Relaxed structures from a DFT study of these cases:
- dicarbonyl(cyclopentadienyl)(ethyl)ruthenium adsorbed on amorphous Al2O3 with 7.2 OH per nm²
- the reaction O-H* + RuCpEt(CO)2 → O-RuEt(CO)2* + CpH (RuCpEt(CO)2 = dicarbonyl(cyclopentadienyl)(ethyl)ruthenium) on amorphous Al2O3 with 7.2 OH per nm²
- the reaction O-H* + RuCpEt(CO)2 → O-Ru(C5H5)(CO)2* + C2H6 (RuCpEt(CO)2 = dicarbonyl(cyclopentadienyl)(ethyl)ruthenium) on amorphous Al2O3 with 7.2 OH per nm²
- the reaction RuCpEt(CO)2 → Ru(C5H5)Et(CO)* + CO (RuCpEt(CO)2 = dicarbonyl(cyclopentadienyl)(ethyl)ruthenium) on amorphous Al2O3 with 7.2 OH per nm²

They can include metastable forms and reference structures, such as a clean host or a free molecule. Learned potentials proposed many of the starting structures, and made any amorphous part.

A slab (Al36C9H24O63Ru), relaxed in r2SCAN+rVV10 with the first 52 atoms held:
133
Lattice="10.3634 0 0 -0.0736 10.699 0 0 0 32.5" pbc="T T F"
H 0.559 4.656 6
H 9.607 0.713 6.198
H 5.632 10.403 6.731
O 0.467 5.129 6.828
O 9.748 10.666 6.761
H 9.216 6.821 7.071
O 5.081 10.394 7.52
H 5.85 3.325 7.611
H 1.074 0.032 7.696
O 8.667 6.339 7.703
O 9.895 2.857 7.856
O 7.309 9.059 7.923
O 7.394 1.112 8.008
O 5.21 2.731 8.013
O 2.407 3.369 8.13
Al 9.449 4.684 8.081
Al 1.776 5.05 8.104
O 2.843 6.349 8.106
Al 8.641 10.293 8.097
O 1.708 0.529 8.281
Al 1.059 2.227 8.485
Al 5.694 1.061 8.626
O 7.882 4.029 8.639
O 9.609 8.793 8.656
Al 8.473 2.212 8.85
Al 5.698 9.097 8.78
Al 8.071 7.672 8.858
O 3.776 9.044 9.201
Al 3.864 3.176 9.336
O 0.419 4.942 9.326
O 9.387 0.712 9.424
Al 3.141 7.388 9.432
O 4.031 1.361 9.509
O 6.329 7.542 9.528
Al 2.936 10.63 9.5
O 5.972 10.427 9.972
Al 6.879 4.149 10.114
O 0.801 2.328 10.245
O 5.134 4.168 10.174
Al 10.305 8.272 10.16
O 1.593 7.613 10.329
O 9.011 7.104 10.36
O 7.605 2.534 10.503
O 2.728 4.054 10.619
Al 0.226 0.58 10.739
O 4.096 6.629 10.674
Al 0.954 4.024 10.782
O 1.936 10.629 10.955
O 7.274 5.504 11.122
Al 5.875 6.843 11.183
O 9.971 9.604 11.252
Al 4.009 4.947 11.604
Al 5.888 10.116 11.642
Al 8.888 5.932 11.722
O 10.066 4.555 11.962
Al 8.018 1.812 12.088
Al 1.992 7.279 12.077
O 9.738 1.315 12.203
O 6.37 8.446 12.203
O 4.386 10.54 12.498
O 6.88 0.553 12.584
O 2.479 5.656 12.563
O 5.234 5.975 12.615
O 0.283 7.439 12.673
Al 2.55 10.397 12.684
O 4.5 3.589 12.788
Al 10.095 9.143 12.902
O 2.758 8.529 13.063
O 7.639 3.116 13.179
O 2.304 1.441 13.304
O 8.618 5.931 13.538
O 0.896 10.235 13.522
Al 0.382 1.221 13.716
Al 3.517 2.549 13.792
Al 6.029 3.338 13.779
Al 9.673 4.349 13.84
Al 7.073 8.492 13.885
Al 5.359 0.229 14.035
O 8.82 8.621 13.96
Al 2.257 5.401 14.29
Al 5.159 6.138 14.317
O 0.219 2.885 14.383
Al 9.957 7.042 14.446
O 5.074 1.91 14.483
O 0.558 5.514 14.552
H 1.608 3.341 14.789
O 2.576 3.717 14.78
O 6.496 7.144 14.839
O 6.608 9.977 14.796
O 9.425 0.824 14.929
O 6.032 4.702 14.9
O 3.512 6.543 14.883
Al 2.866 8.339 14.926
O 3.874 10.004 14.908
Al 7.64 5.627 15.24
O 1.017 8.038 15.172
O 8.656 4.152 15.379
Al 8.02 10.668 15.665
Al 9.245 2.501 15.77
H 3.887 10.082 15.877
O 8.91 6.793 15.95
H 0.929 8.192 16.122
O 7.621 1.618 16.267
H 8.602 7.626 16.358
O 3.038 8.556 16.701
H 6.976 1.947 16.904
O 8.378 9.481 16.89
O 3.7 2.305 17.244
H 3.281 7.792 17.222
O 10.087 2.422 17.295
O 6.9 5.45 17.325
H 0.56 2.877 17.389
H 9.101 9.7 17.481
C 4.576 2.667 17.894
C 6.522 4.546 17.954
H 6.925 0.334 18.805
H 8.795 2.259 18.917
Ru 5.949 3.188 19.04
H 3.88 4.974 19.032
C 6.932 1.166 19.495
C 7.93 2.169 19.57
C 4.524 4.612 19.835
H 5.764 6.399 19.875
C 5.948 1.434 20.504
H 3.895 4.029 20.511
C 7.567 3.064 20.631
C 5.169 5.784 20.553
H 5.069 0.841 20.706
H 8.13 3.926 20.949
H 4.405 6.436 20.994
C 6.357 2.593 21.209
H 5.829 5.466 21.363
H 5.817 3.063 22.015

A slab (Al36C9H24O63Ru), relaxed in r2SCAN+rVV10 with the first 52 atoms held:
133
Lattice="10.3634 0 0 -0.0736 10.699 0 0 0 32.5" pbc="T T F"
H 0.559 4.656 6
H 9.607 0.713 6.198
H 5.632 10.403 6.731
O 0.467 5.129 6.828
O 9.748 10.666 6.761
H 9.216 6.821 7.071
O 5.081 10.394 7.52
H 5.85 3.325 7.611
H 1.074 0.032 7.696
O 8.667 6.339 7.703
O 9.895 2.857 7.856
O 7.309 9.059 7.923
O 7.394 1.112 8.008
O 5.21 2.731 8.013
O 2.407 3.369 8.13
Al 9.449 4.684 8.081
Al 1.776 5.05 8.104
O 2.843 6.349 8.106
Al 8.641 10.293 8.097
O 1.708 0.529 8.281
Al 1.059 2.227 8.485
Al 5.694 1.061 8.626
O 7.882 4.029 8.639
O 9.609 8.793 8.656
Al 8.473 2.212 8.85
Al 5.698 9.097 8.78
Al 8.071 7.672 8.858
O 3.776 9.044 9.201
Al 3.864 3.176 9.336
O 0.419 4.942 9.326
O 9.387 0.712 9.424
Al 3.141 7.388 9.432
O 4.031 1.361 9.509
O 6.329 7.542 9.528
Al 2.936 10.63 9.5
O 5.972 10.427 9.972
Al 6.879 4.149 10.114
O 0.801 2.328 10.245
O 5.134 4.168 10.174
Al 10.305 8.272 10.16
O 1.593 7.613 10.329
O 9.011 7.104 10.36
O 7.605 2.534 10.503
O 2.728 4.054 10.619
Al 0.226 0.58 10.739
O 4.096 6.629 10.674
Al 0.954 4.024 10.782
O 1.936 10.629 10.955
O 7.274 5.504 11.122
Al 5.875 6.843 11.183
O 9.971 9.604 11.252
Al 4.009 4.947 11.604
Al 5.907 10.113 11.639
Al 8.884 5.94 11.718
O 10.044 4.549 11.952
Al 8.032 1.819 12.083
Al 1.987 7.265 12.08
O 9.751 1.316 12.22
O 6.386 8.439 12.193
O 4.402 10.526 12.479
O 6.892 0.566 12.576
O 2.471 5.646 12.563
O 5.233 5.975 12.615
O 4.525 3.561 12.746
O 0.267 7.427 12.673
Al 2.568 10.393 12.694
Al 10.093 9.128 12.899
O 2.744 8.526 13.057
O 7.682 3.126 13.191
O 2.312 1.432 13.325
O 8.593 5.934 13.54
O 0.894 10.214 13.532
Al 0.416 1.196 13.717
Al 3.502 2.598 13.822
Al 6.033 3.336 13.75
Al 9.61 4.356 13.815
Al 7.062 8.47 13.88
Al 5.361 0.245 14.015
O 8.811 8.642 13.972
O 0.273 2.91 14.336
Al 2.257 5.352 14.304
Al 5.135 6.125 14.317
O 5.086 1.918 14.475
O 0.536 5.49 14.532
Al 9.957 7.023 14.455
H 1.195 3.253 14.652
O 2.634 3.742 14.797
O 6.472 7.14 14.85
O 6.6 9.967 14.768
O 6.039 4.695 14.881
O 3.496 6.567 14.864
Al 2.841 8.336 14.919
O 3.83 10.043 14.858
O 9.455 0.885 14.964
O 1.003 8.022 15.19
Al 7.613 5.625 15.264
O 8.645 4.131 15.389
Al 8.049 10.617 15.615
H 3.677 10.309 15.776
Al 9.149 2.488 15.857
O 8.9 6.773 15.951
H 0.887 8.186 16.135
O 7.584 1.531 16.272
H 8.617 7.616 16.365
O 2.933 8.55 16.7
H 6.789 1.734 16.767
O 8.433 9.408 16.806
H 3.794 8.586 17.121
H 1.881 3.874 17.218
O 10.129 2.484 17.283
O 6.835 5.493 17.332
H 2.834 6.414 17.276
H 8.98 9.672 17.547
O 4.963 1.56 17.561
H 10.134 3.294 17.793
C 5.896 5.03 17.851
C 4.798 2.626 17.982
C 2.245 4.409 18.083
C 2.754 5.726 18.105
Ru 4.443 4.287 18.683
C 2.325 3.881 19.417
C 3.159 6.024 19.448
H 1.997 2.9 19.725
H 3.566 6.962 19.791
H 6.749 3.647 20.002
C 2.876 4.889 20.25
C 5.728 3.799 20.353
H 5.307 1.675 20.55
H 5.732 4.7 20.971
C 5.269 2.589 21.147
H 3.084 4.794 21.304
H 4.246 2.691 21.514
H 5.913 2.431 22.02

A slab (Al36C9H24O63Ru), relaxed in r2SCAN+rVV10 with the first 52 atoms held:
133
Lattice="10.3634 0 0 -0.0736 10.699 0 0 0 32.5" pbc="T T F"
H 0.559 4.656 6
H 9.607 0.713 6.198
H 5.632 10.403 6.731
O 0.467 5.129 6.828
O 9.748 10.666 6.761
H 9.216 6.821 7.071
O 5.081 10.394 7.52
H 5.85 3.325 7.611
H 1.074 0.032 7.696
O 8.667 6.339 7.703
O 9.895 2.857 7.856
O 7.309 9.059 7.923
O 7.394 1.112 8.008
O 5.21 2.731 8.013
O 2.407 3.369 8.13
Al 9.449 4.684 8.081
Al 1.776 5.05 8.104
O 2.843 6.349 8.106
Al 8.641 10.293 8.097
O 1.708 0.529 8.281
Al 1.059 2.227 8.485
Al 5.694 1.061 8.626
O 7.882 4.029 8.639
O 9.609 8.793 8.656
Al 8.473 2.212 8.85
Al 5.698 9.097 8.78
Al 8.071 7.672 8.858
O 3.776 9.044 9.201
Al 3.864 3.176 9.336
O 0.419 4.942 9.326
O 9.387 0.712 9.424
Al 3.141 7.388 9.432
O 4.031 1.361 9.509
O 6.329 7.542 9.528
Al 2.936 10.63 9.5
O 5.972 10.427 9.972
Al 6.879 4.149 10.114
O 0.801 2.328 10.245
O 5.134 4.168 10.174
Al 10.305 8.272 10.16
O 1.593 7.613 10.329
O 9.011 7.104 10.36
O 7.605 2.534 10.503
O 2.728 4.054 10.619
Al 0.226 0.58 10.739
O 4.096 6.629 10.674
Al 0.954 4.024 10.782
O 1.936 10.629 10.955
O 7.274 5.504 11.122
Al 5.875 6.843 11.183
O 9.971 9.604 11.252
Al 4.009 4.947 11.604
Al 5.886 10.113 11.64
Al 8.889 5.938 11.725
O 10.062 4.557 11.955
Al 8.015 1.815 12.088
Al 1.989 7.272 12.076
O 9.729 1.302 12.211
O 6.373 8.45 12.213
O 4.386 10.544 12.494
O 6.867 0.561 12.584
O 2.478 5.648 12.561
O 5.234 5.974 12.617
O 0.276 7.425 12.66
Al 2.552 10.391 12.678
O 4.508 3.584 12.778
Al 10.105 9.131 12.901
O 2.75 8.531 13.055
O 7.638 3.117 13.18
O 2.311 1.431 13.303
O 8.614 5.928 13.543
O 0.897 10.233 13.519
Al 0.39 1.22 13.719
Al 3.52 2.545 13.773
Al 6.03 3.351 13.775
Al 9.669 4.351 13.832
Al 7.081 8.499 13.9
Al 5.387 0.231 14.022
O 8.828 8.618 13.961
O 0.224 2.894 14.341
Al 2.257 5.397 14.292
Al 5.158 6.153 14.32
O 5.077 1.912 14.487
Al 9.948 7.035 14.452
O 0.56 5.515 14.551
H 1.604 3.334 14.781
O 2.579 3.704 14.77
O 6.497 7.151 14.85
O 6.65 10.004 14.801
O 6.028 4.709 14.903
O 3.504 6.559 14.862
Al 2.86 8.343 14.924
O 3.932 9.978 14.903
O 9.489 0.833 15.002
O 1.001 8.044 15.155
Al 7.637 5.621 15.262
O 8.664 4.15 15.384
Al 8.056 10.672 15.699
Al 9.306 2.523 15.79
H 3.962 10.024 15.876
O 8.907 6.784 15.959
H 0.841 8.38 16.045
O 7.671 1.624 16.315
H 8.612 7.618 16.377
H 4.744 1.679 16.748
O 3.024 8.626 16.68
H 6.971 1.982 16.86
H 3.241 4.681 16.901
O 8.416 9.44 16.872
O 10.286 2.562 17.231
H 2.952 7.895 17.293
O 6.944 5.353 17.376
H 3.943 6.124 17.615
H 8.994 9.667 17.602
H 2.364 2.41 17.748
H 10.316 3.421 17.655
C 4.521 1.818 17.797
C 3.434 5.187 17.846
C 6.126 4.732 17.931
H 1.44 6.018 17.977
C 3.261 2.204 18.32
C 2.144 5.449 18.602
H 6.45 1.307 18.849
Ru 4.803 3.85 18.836
C 5.421 1.634 18.9
H 1.637 4.524 18.886
H 2.311 6.022 19.517
C 3.379 2.296 19.73
C 4.718 1.933 20.088
C 4.939 5.095 20.201
H 2.587 2.554 20.416
H 5.117 1.889 21.089
O 5.02 5.852 21.063

A slab (Al36C9H24O63Ru), relaxed in r2SCAN+rVV10 with the first 52 atoms held:
133
Lattice="10.3634 0 0 -0.0736 10.699 0 0 0 32.5" pbc="T T F"
H 0.559 4.656 6
H 9.607 0.713 6.198
H 5.632 10.403 6.731
O 0.467 5.129 6.828
O 9.748 10.666 6.761
H 9.216 6.821 7.071
O 5.081 10.394 7.52
H 5.85 3.325 7.611
H 1.074 0.032 7.696
O 8.667 6.339 7.703
O 9.895 2.857 7.856
O 7.309 9.059 7.923
O 7.394 1.112 8.008
O 5.21 2.731 8.013
O 2.407 3.369 8.13
Al 9.449 4.684 8.081
Al 1.776 5.05 8.104
O 2.843 6.349 8.106
Al 8.641 10.293 8.097
O 1.708 0.529 8.281
Al 1.059 2.227 8.485
Al 5.694 1.061 8.626
O 7.882 4.029 8.639
O 9.609 8.793 8.656
Al 8.473 2.212 8.85
Al 5.698 9.097 8.78
Al 8.071 7.672 8.858
O 3.776 9.044 9.201
Al 3.864 3.176 9.336
O 0.419 4.942 9.326
O 9.387 0.712 9.424
Al 3.141 7.388 9.432
O 4.031 1.361 9.509
O 6.329 7.542 9.528
Al 2.936 10.63 9.5
O 5.972 10.427 9.972
Al 6.879 4.149 10.114
O 0.801 2.328 10.245
O 5.134 4.168 10.174
Al 10.305 8.272 10.16
O 1.593 7.613 10.329
O 9.011 7.104 10.36
O 7.605 2.534 10.503
O 2.728 4.054 10.619
Al 0.226 0.58 10.739
O 4.096 6.629 10.674
Al 0.954 4.024 10.782
O 1.936 10.629 10.955
O 7.274 5.504 11.122
Al 5.875 6.843 11.183
O 9.971 9.604 11.252
Al 4.009 4.947 11.604
Al 5.897 10.116 11.642
Al 8.886 5.94 11.717
O 10.047 4.544 11.953
Al 8.028 1.814 12.083
Al 1.989 7.263 12.079
O 9.753 1.324 12.215
O 6.376 8.444 12.2
O 4.393 10.525 12.498
O 6.896 0.555 12.575
O 2.477 5.646 12.566
O 5.233 5.974 12.617
O 0.265 7.419 12.657
Al 2.556 10.388 12.684
O 4.522 3.561 12.753
Al 10.093 9.122 12.896
O 2.743 8.526 13.058
O 7.674 3.12 13.19
O 2.311 1.423 13.327
O 8.598 5.929 13.535
O 0.888 10.215 13.528
Al 0.409 1.195 13.713
Al 3.503 2.586 13.819
Al 6.032 3.334 13.756
Al 9.623 4.357 13.81
Al 7.066 8.482 13.885
Al 5.349 0.222 14.038
O 8.814 8.628 13.96
Al 2.262 5.348 14.307
Al 5.144 6.127 14.322
O 0.282 2.904 14.364
Al 9.958 7.021 14.441
O 5.085 1.905 14.471
O 0.542 5.489 14.523
H 1.228 3.252 14.654
O 2.62 3.727 14.791
O 6.484 7.14 14.844
O 6.618 9.981 14.789
O 9.43 0.892 14.94
O 6.041 4.693 14.89
O 3.5 6.551 14.88
Al 2.855 8.32 14.924
O 3.888 9.978 14.911
O 1.001 8.022 15.154
Al 7.624 5.629 15.256
O 8.659 4.136 15.377
Al 8.044 10.648 15.643
Al 9.189 2.504 15.843
O 8.916 6.78 15.94
H 3.897 10.044 15.883
H 0.886 8.248 16.086
O 7.623 1.572 16.33
H 8.628 7.616 16.357
O 2.991 8.588 16.695
O 8.451 9.453 16.838
H 6.927 1.876 16.917
H 5.107 2.169 16.878
H 4.107 3.574 17.02
H 2.704 1.578 17.249
O 10.083 2.463 17.327
O 6.955 5.519 17.308
H 3.102 7.828 17.266
H 0.398 3.12 17.483
H 9.111 9.692 17.492
C 4.495 2.729 17.587
C 6.488 4.701 17.997
C 3.355 1.862 18.086
H 3.699 0.934 18.549
H 6.342 0.524 18.833
H 2.723 2.378 18.812
H 8.508 2.14 18.852
Ru 5.802 3.471 19.156
C 6.528 1.326 19.532
C 7.669 2.17 19.54
C 4.39 4.615 19.515
O 3.506 5.321 19.723
C 5.671 1.714 20.602
C 7.528 3.081 20.634
H 4.732 1.256 20.866
H 8.232 3.852 20.904
C 6.303 2.801 21.284
H 5.907 3.32 22.143

A slab (Al36C9H24O63Ru), relaxed in r2SCAN+rVV10 with the first 52 atoms held:
133
Lattice="10.3634 0 0 -0.0736 10.699 0 0 0 32.5" pbc="T T F"
H 0.559 4.656 6
H 9.607 0.713 6.198
H 5.632 10.403 6.731
O 0.467 5.129 6.828
O 9.748 10.666 6.761
H 9.216 6.821 7.071
O 5.081 10.394 7.52
H 5.85 3.325 7.611
H 1.074 0.032 7.696
O 8.667 6.339 7.703
O 9.895 2.857 7.856
O 7.309 9.059 7.923
O 7.394 1.112 8.008
O 5.21 2.731 8.013
O 2.407 3.369 8.13
Al 9.449 4.684 8.081
Al 1.776 5.05 8.104
O 2.843 6.349 8.106
Al 8.641 10.293 8.097
O 1.708 0.529 8.281
Al 1.059 2.227 8.485
Al 5.694 1.061 8.626
O 7.882 4.029 8.639
O 9.609 8.793 8.656
Al 8.473 2.212 8.85
Al 5.698 9.097 8.78
Al 8.071 7.672 8.858
O 3.776 9.044 9.201
Al 3.864 3.176 9.336
O 0.419 4.942 9.326
O 9.387 0.712 9.424
Al 3.141 7.388 9.432
O 4.031 1.361 9.509
O 6.329 7.542 9.528
Al 2.936 10.63 9.5
O 5.972 10.427 9.972
Al 6.879 4.149 10.114
O 0.801 2.328 10.245
O 5.134 4.168 10.174
Al 10.305 8.272 10.16
O 1.593 7.613 10.329
O 9.011 7.104 10.36
O 7.605 2.534 10.503
O 2.728 4.054 10.619
Al 0.226 0.58 10.739
O 4.096 6.629 10.674
Al 0.954 4.024 10.782
O 1.936 10.629 10.955
O 7.274 5.504 11.122
Al 5.875 6.843 11.183
O 9.971 9.604 11.252
Al 4.009 4.947 11.604
Al 5.887 10.111 11.638
Al 8.889 5.937 11.723
O 10.062 4.557 11.954
Al 8.018 1.813 12.086
Al 1.992 7.27 12.078
O 9.732 1.301 12.212
O 6.375 8.45 12.211
O 4.388 10.545 12.489
O 6.869 0.559 12.582
O 2.483 5.648 12.573
O 5.234 5.975 12.614
O 0.279 7.426 12.664
Al 2.555 10.393 12.679
O 4.503 3.584 12.78
Al 10.107 9.131 12.901
O 2.755 8.529 13.057
O 7.642 3.116 13.178
O 2.313 1.434 13.311
O 8.616 5.927 13.541
O 0.9 10.233 13.518
Al 0.391 1.22 13.721
Al 3.521 2.55 13.785
Al 6.032 3.35 13.765
Al 9.672 4.349 13.832
Al 7.084 8.503 13.897
Al 5.391 0.232 14.015
O 8.831 8.617 13.962
O 0.221 2.892 14.343
Al 2.26 5.4 14.307
Al 5.159 6.154 14.315
O 5.084 1.913 14.482
Al 9.953 7.034 14.455
O 0.559 5.512 14.55
H 1.621 3.34 14.808
O 2.588 3.709 14.797
O 6.498 7.154 14.841
O 6.651 10.006 14.8
O 6.036 4.711 14.884
O 3.513 6.555 14.878
Al 2.866 8.346 14.925
O 3.935 9.986 14.895
O 9.489 0.83 15.002
Al 7.638 5.623 15.241
O 1.008 8.036 15.16
O 8.661 4.151 15.388
Al 8.057 10.67 15.7
Al 9.306 2.522 15.789
H 3.964 10.026 15.869
O 8.9 6.78 15.959
H 0.867 8.323 16.07
O 7.678 1.622 16.324
H 8.604 7.615 16.374
H 4.869 1.518 16.698
O 3.038 8.638 16.676
H 6.969 1.987 16.853
O 8.411 9.438 16.875
O 10.295 2.549 17.226
H 2.952 7.897 17.275
H 2.356 2.137 17.437
O 6.801 5.405 17.366
H 0.033 3.42 17.614
H 9.02 9.657 17.582
C 4.539 1.696 17.711
C 5.936 4.766 17.817
O 2.493 5.814 17.769
C 3.219 2.036 18.084
C 3.33 5.087 18.087
Ru 4.57 3.823 18.602
C 5.347 1.678 18.898
H 6.395 1.42 18.96
C 3.199 2.234 19.502
C 4.509 1.997 19.994
H 2.329 2.481 20.089
H 4.824 6.042 20.167
H 7.149 5.138 20.261
C 4.984 4.984 20.374
C 6.377 4.766 20.937
H 4.822 2.077 21.023
H 6.593 3.712 21.123
H 4.215 4.674 21.085
H 6.496 5.296 21.889

A slab (Al36C9H24O63Ru), relaxed in r2SCAN+rVV10 with the first 52 atoms held:
133
Lattice="10.3634 0 0 -0.0736 10.699 0 0 0 32.5" pbc="T T F"
H 0.559 4.656 6
H 9.607 0.713 6.198
H 5.632 10.403 6.731
O 0.467 5.129 6.828
O 9.748 10.666 6.761
H 9.216 6.821 7.071
O 5.081 10.394 7.52
H 5.85 3.325 7.611
H 1.074 0.032 7.696
O 8.667 6.339 7.703
O 9.895 2.857 7.856
O 7.309 9.059 7.923
O 7.394 1.112 8.008
O 5.21 2.731 8.013
O 2.407 3.369 8.13
Al 9.449 4.684 8.081
Al 1.776 5.05 8.104
O 2.843 6.349 8.106
Al 8.641 10.293 8.097
O 1.708 0.529 8.281
Al 1.059 2.227 8.485
Al 5.694 1.061 8.626
O 7.882 4.029 8.639
O 9.609 8.793 8.656
Al 8.473 2.212 8.85
Al 5.698 9.097 8.78
Al 8.071 7.672 8.858
O 3.776 9.044 9.201
Al 3.864 3.176 9.336
O 0.419 4.942 9.326
O 9.387 0.712 9.424
Al 3.141 7.388 9.432
O 4.031 1.361 9.509
O 6.329 7.542 9.528
Al 2.936 10.63 9.5
O 5.972 10.427 9.972
Al 6.879 4.149 10.114
O 0.801 2.328 10.245
O 5.134 4.168 10.174
Al 10.305 8.272 10.16
O 1.593 7.613 10.329
O 9.011 7.104 10.36
O 7.605 2.534 10.503
O 2.728 4.054 10.619
Al 0.226 0.58 10.739
O 4.096 6.629 10.674
Al 0.954 4.024 10.782
O 1.936 10.629 10.955
O 7.274 5.504 11.122
Al 5.875 6.843 11.183
O 9.971 9.604 11.252
Al 4.009 4.947 11.604
Al 5.889 10.122 11.642
Al 8.893 5.935 11.702
O 10.047 4.542 11.945
Al 8.023 1.815 12.083
Al 1.988 7.26 12.085
O 9.747 1.322 12.216
O 6.373 8.449 12.194
O 4.39 10.532 12.501
O 6.89 0.559 12.573
O 2.479 5.645 12.579
O 5.236 5.968 12.62
O 4.521 3.558 12.746
O 0.261 7.411 12.657
Al 2.554 10.391 12.688
Al 10.096 9.114 12.897
O 2.73 8.532 13.064
O 7.657 3.13 13.174
O 2.312 1.421 13.331
O 8.601 5.917 13.513
O 0.878 10.218 13.533
Al 0.4 1.196 13.717
Al 6.022 3.335 13.748
Al 3.499 2.59 13.816
Al 9.649 4.345 13.8
Al 7.064 8.502 13.875
Al 5.348 0.231 14.044
O 8.815 8.612 13.962
O 0.3 2.911 14.323
Al 2.261 5.354 14.33
Al 5.124 6.142 14.324
O 5.085 1.916 14.479
O 0.535 5.491 14.518
Al 9.955 7.021 14.459
H 1.223 3.246 14.652
O 2.652 3.739 14.805
O 6.488 7.14 14.806
O 6.628 9.993 14.784
O 6.041 4.704 14.901
O 3.491 6.574 14.878
Al 2.84 8.338 14.938
O 3.896 9.988 14.91
O 9.418 0.916 14.953
Al 7.636 5.625 15.105
O 0.977 8.027 15.166
O 8.644 4.124 15.355
Al 8.051 10.642 15.664
Al 9.173 2.507 15.883
O 8.853 6.73 15.943
H 3.896 10.067 15.881
H 0.823 8.329 16.07
O 7.628 1.541 16.395
H 8.572 7.575 16.352
H 5.1 3.373 16.6
O 2.995 8.641 16.689
O 8.488 9.391 16.788
H 6.913 1.772 16.994
H 2.746 2.102 17.009
O 10.217 2.502 17.251
H 4.916 6.518 17.283
H 2.84 7.919 17.297
C 4.784 2.901 17.516
O 1.755 5.819 17.474
H 0.217 3.328 17.569
H 8.921 9.63 17.608
C 3.542 2.217 17.731
H 6.238 5.413 17.671
C 2.476 5.153 18.089
C 5.613 6.22 18.07
H 6.266 7.08 18.26
C 5.514 2.854 18.741
H 6.478 3.307 18.924
C 3.508 1.771 19.072
Ru 3.606 4.077 19.054
C 4.884 5.794 19.335
H 2.698 1.23 19.536
C 4.729 2.172 19.703
H 4.305 6.633 19.724
H 5.591 5.506 20.117
C 2.741 4.555 20.621
H 5.011 1.976 20.726
O 2.197 4.834 21.596

A slab (Al36H14O61), relaxed in r2SCAN+rVV10 with the first 52 atoms held:
111
Lattice="10.3634 0 0 -0.0736 10.699 0 0 0 32.5" pbc="T T F"
H 0.559 4.656 6
H 9.607 0.713 6.198
H 5.632 10.403 6.731
O 0.467 5.129 6.828
O 9.748 10.666 6.761
H 9.216 6.821 7.071
O 5.081 10.394 7.52
H 5.85 3.325 7.611
H 1.074 0.032 7.696
O 8.667 6.339 7.703
O 9.895 2.857 7.856
O 7.309 9.059 7.923
O 7.394 1.112 8.008
O 5.21 2.731 8.013
O 2.407 3.369 8.13
Al 9.449 4.684 8.081
Al 1.776 5.05 8.104
O 2.843 6.349 8.106
Al 8.641 10.293 8.097
O 1.708 0.529 8.281
Al 1.059 2.227 8.485
Al 5.694 1.061 8.626
O 7.882 4.029 8.639
O 9.609 8.793 8.656
Al 8.473 2.212 8.85
Al 5.698 9.097 8.78
Al 8.071 7.672 8.858
O 3.776 9.044 9.201
Al 3.864 3.176 9.336
O 0.419 4.942 9.326
O 9.387 0.712 9.424
Al 3.141 7.388 9.432
O 4.031 1.361 9.509
O 6.329 7.542 9.528
Al 2.936 10.63 9.5
O 5.972 10.427 9.972
Al 6.879 4.149 10.114
O 0.801 2.328 10.245
O 5.134 4.168 10.174
Al 10.305 8.272 10.16
O 1.593 7.613 10.329
O 9.011 7.104 10.36
O 7.605 2.534 10.503
O 2.728 4.054 10.619
Al 0.226 0.58 10.739
O 4.096 6.629 10.674
Al 0.954 4.024 10.782
O 1.936 10.629 10.955
O 7.274 5.504 11.122
Al 5.875 6.843 11.183
O 9.971 9.604 11.252
Al 4.009 4.947 11.604
Al 5.89 10.121 11.641
Al 8.892 5.934 11.701
O 10.054 4.547 11.951
Al 8.017 1.819 12.086
Al 1.986 7.266 12.085
O 9.744 1.326 12.215
O 6.376 8.449 12.192
O 4.39 10.533 12.497
O 6.889 0.556 12.575
O 2.478 5.649 12.571
O 5.235 5.971 12.622
O 0.262 7.423 12.662
Al 2.555 10.393 12.686
O 4.518 3.564 12.764
Al 10.095 9.124 12.898
O 2.733 8.532 13.064
O 7.635 3.125 13.176
O 2.315 1.424 13.325
O 8.61 5.929 13.511
O 0.882 10.225 13.529
Al 0.408 1.207 13.709
Al 3.497 2.589 13.83
Al 6.015 3.338 13.776
Al 9.674 4.361 13.809
Al 7.062 8.505 13.874
Al 5.348 0.236 14.037
O 8.815 8.633 13.973
O 0.306 2.917 14.333
Al 2.267 5.353 14.318
Al 5.126 6.142 14.327
O 5.078 1.914 14.5
O 0.547 5.514 14.526
Al 9.958 7.036 14.463
H 1.245 3.254 14.665
O 2.628 3.737 14.793
O 6.487 7.145 14.808
O 6.622 9.996 14.781
O 6.045 4.714 14.917
O 3.49 6.571 14.881
Al 2.844 8.336 14.936
O 3.892 9.986 14.904
O 9.439 0.913 14.952
Al 7.643 5.624 15.096
O 0.978 8.047 15.175
O 8.653 4.131 15.341
Al 8.057 10.646 15.641
Al 9.19 2.52 15.87
O 8.853 6.737 15.938
H 3.904 10.057 15.875
H 0.802 8.404 16.055
H 8.571 7.582 16.345
O 7.623 1.551 16.354
O 3.01 8.629 16.691
O 8.521 9.405 16.769
H 6.879 1.824 16.889
O 10.162 2.655 17.273
H 2.968 7.888 17.294
H 0.288 1.924 17.644
H 8.655 9.61 17.695
